Relaxed structures: I4/mmm In(001) on Fd-3m C(100)

5 cells of In(001) on 9 of C(100), with [2-10] along [011]; the film is strained by +2.1% and +2.1% in the plane and −4.0% along its normal. The learned potential PET-MAD placed the film on the substrate, for up to three pairs of terminations. DFT then relaxed up to 6 Å on each side of the interface, with the rest of the substrate held and the rest of the film rigid, and the same atoms of each slab alone.

The interface (C144H18In25), relaxed in r2SCAN+rVV10:
187
Lattice="7.5494 0 0 0 7.5494 0 0 0 38.4" pbc="T T F"
H 2.271 1.26 6.649
H 4.787 1.26 6.649
H 7.304 1.26 6.649
H 2.271 3.776 6.649
H 4.787 3.776 6.649
H 7.304 3.776 6.649
H 2.271 6.293 6.649
H 4.787 6.293 6.649
H 7.304 6.293 6.649
H 1.154 1.255 7.414
H 3.671 1.255 7.414
H 6.187 1.255 7.414
H 1.154 3.772 7.414
H 3.671 3.772 7.414
H 6.187 3.772 7.414
H 1.154 6.288 7.414
H 3.671 6.288 7.414
H 6.187 6.288 7.414
C 0.148 1.259 7.666
C 2.665 1.259 7.666
C 5.181 1.259 7.666
C 0.148 3.775 7.666
C 2.665 3.775 7.666
C 5.181 3.775 7.666
C 0.148 6.292 7.666
C 2.665 6.292 7.666
C 5.181 6.292 7.666
C 2.511 0.001 8.501
C 5.028 0.001 8.501
C 7.544 0.001 8.501
C 2.511 2.517 8.501
C 5.028 2.517 8.501
C 7.544 2.517 8.501
C 2.511 5.034 8.501
C 5.028 5.034 8.501
C 7.544 5.034 8.501
C 1.256 0 9.4
C 3.773 0 9.4
C 6.289 0 9.4
C 1.256 2.517 9.4
C 3.773 2.517 9.4
C 6.289 2.517 9.4
C 1.256 5.033 9.4
C 3.773 5.033 9.4
C 6.289 5.033 9.4
C 1.259 1.258 10.283
C 3.775 1.258 10.283
C 6.292 1.258 10.283
C 1.259 3.775 10.283
C 3.775 3.775 10.283
C 6.292 3.775 10.283
C 1.259 6.291 10.283
C 3.775 6.291 10.283
C 6.292 6.291 10.283
C 0 1.258 11.171
C 2.516 1.258 11.171
C 5.033 1.258 11.171
C 0 3.774 11.171
C 2.516 3.774 11.171
C 5.033 3.774 11.171
C 0 6.291 11.171
C 2.516 6.291 11.171
C 5.033 6.291 11.171
C 0 0 12.057
C 2.517 0 12.057
C 5.033 0 12.057
C 0 2.517 12.057
C 2.517 2.517 12.057
C 5.033 2.517 12.057
C 0 5.033 12.057
C 2.517 5.033 12.057
C 5.033 5.033 12.057
C 1.258 0 12.947
C 3.775 0 12.947
C 6.291 0 12.947
C 1.258 2.517 12.947
C 3.775 2.517 12.947
C 6.291 2.517 12.947
C 1.258 5.033 12.947
C 3.775 5.033 12.947
C 6.291 5.033 12.947
C 1.258 1.258 13.837
C 3.775 1.258 13.837
C 6.291 1.258 13.837
C 1.258 3.775 13.837
C 3.775 3.775 13.837
C 6.291 3.775 13.837
C 1.258 6.291 13.837
C 3.775 6.291 13.837
C 6.291 6.291 13.837
C 0 1.258 14.726
C 2.517 1.258 14.726
C 5.033 1.258 14.726
C 0 3.775 14.726
C 2.517 3.775 14.726
C 5.033 3.775 14.726
C 0 6.291 14.726
C 2.517 6.291 14.726
C 5.033 6.291 14.726
C 0 0 15.616
C 2.517 0 15.616
C 5.033 0 15.616
C 0 2.517 15.616
C 2.517 2.517 15.616
C 5.033 2.517 15.616
C 0 5.033 15.616
C 2.517 5.033 15.616
C 5.033 5.033 15.616
C 1.258 0 16.506
C 3.775 0 16.506
C 6.291 0 16.506
C 1.258 2.517 16.506
C 3.775 2.517 16.506
C 6.291 2.517 16.506
C 1.258 5.033 16.506
C 3.775 5.033 16.506
C 6.291 5.033 16.506
C 1.264 1.251 17.408
C 3.769 1.267 17.396
C 6.29 1.259 17.378
C 1.26 3.775 17.413
C 3.766 3.775 17.396
C 6.295 3.774 17.384
C 1.264 6.299 17.409
C 3.771 6.282 17.397
C 6.291 6.291 17.378
C 5.036 1.278 18.248
C 5.038 6.274 18.249
C 7.544 1.234 18.279
C 2.519 1.258 18.33
C 2.519 3.776 18.335
C 5.027 3.774 18.252
C 7.546 3.776 18.287
C 2.52 6.286 18.331
C 7.546 6.315 18.282
C 5.045 0.003 19.054
C 7.522 2.453 19.142
C 5.045 2.567 19.142
C 5.046 4.98 19.138
C 7.53 5.098 19.149
C 7.514 0.002 19.213
C 2.519 2.516 19.242
C 2.549 7.547 19.23
C 2.52 5.032 19.251
C 3.888 0.003 20.021
C 6.286 2.514 20.044
C 6.287 5.034 20.038
C 1.202 2.491 20.114
C 3.817 2.53 20.136
C 3.829 5.014 20.135
C 1.206 5.063 20.123
C 6.205 7.546 20.052
C 1.25 0.005 20.175
C 4.234 1.247 20.841
C 0.773 3.774 20.848
C 6.723 3.776 20.843
C 4.254 6.297 20.848
C 5.85 6.281 20.843
C 5.85 1.262 20.851
C 1.205 1.268 20.972
C 3.822 3.773 21.009
C 1.242 6.292 21.013
In 3.087 7.369 22.51
In 2.138 3.815 22.59
In 7.306 1.434 22.698
In 5.359 3.704 22.668
In 7.253 6.062 22.657
In 3.959 2.141 24.838
In 5.487 7.033 24.81
In 0.047 3.664 24.916
In 3.101 5.108 25.077
In 1.273 0.285 25.157
In 6.772 1.095 27.49
In 2.243 2.605 27.49
In 5.262 4.115 27.49
In 0.733 5.624 27.49
In 3.752 7.134 27.49
In 1.488 0.333 29.762
In 4.508 1.842 29.762
In 7.528 3.352 29.762
In 2.998 4.862 29.762
In 6.018 6.372 29.762
In 6.773 1.093 32.058
In 2.244 2.603 32.058
In 5.263 4.113 32.058
In 0.734 5.623 32.058
In 3.753 7.132 32.058

The strained slab of I4/mmm In(001) alone (In25), relaxed in r2SCAN+rVV10:
25
Lattice="7.5494 0 0 0 7.5494 0 0 0 22.4" pbc="T T F"
In 6.498 1.34 6.438
In 1.969 2.85 6.438
In 4.988 4.359 6.438
In 0.459 5.869 6.438
In 3.478 7.379 6.438
In 1.214 0.584 8.831
In 4.233 2.094 8.83
In 7.253 3.604 8.831
In 2.724 5.114 8.831
In 5.743 6.624 8.831
In 6.499 1.339 11.199
In 1.969 2.849 11.199
In 4.989 4.359 11.199
In 0.459 5.869 11.199
In 3.479 7.378 11.199
In 1.215 0.577 13.471
In 4.235 2.087 13.471
In 7.254 3.597 13.471
In 2.725 5.106 13.471
In 5.744 6.616 13.471
In 6.5 1.337 15.767
In 1.97 2.847 15.767
In 4.99 4.357 15.767
In 0.46 5.867 15.767
In 3.48 7.377 15.767
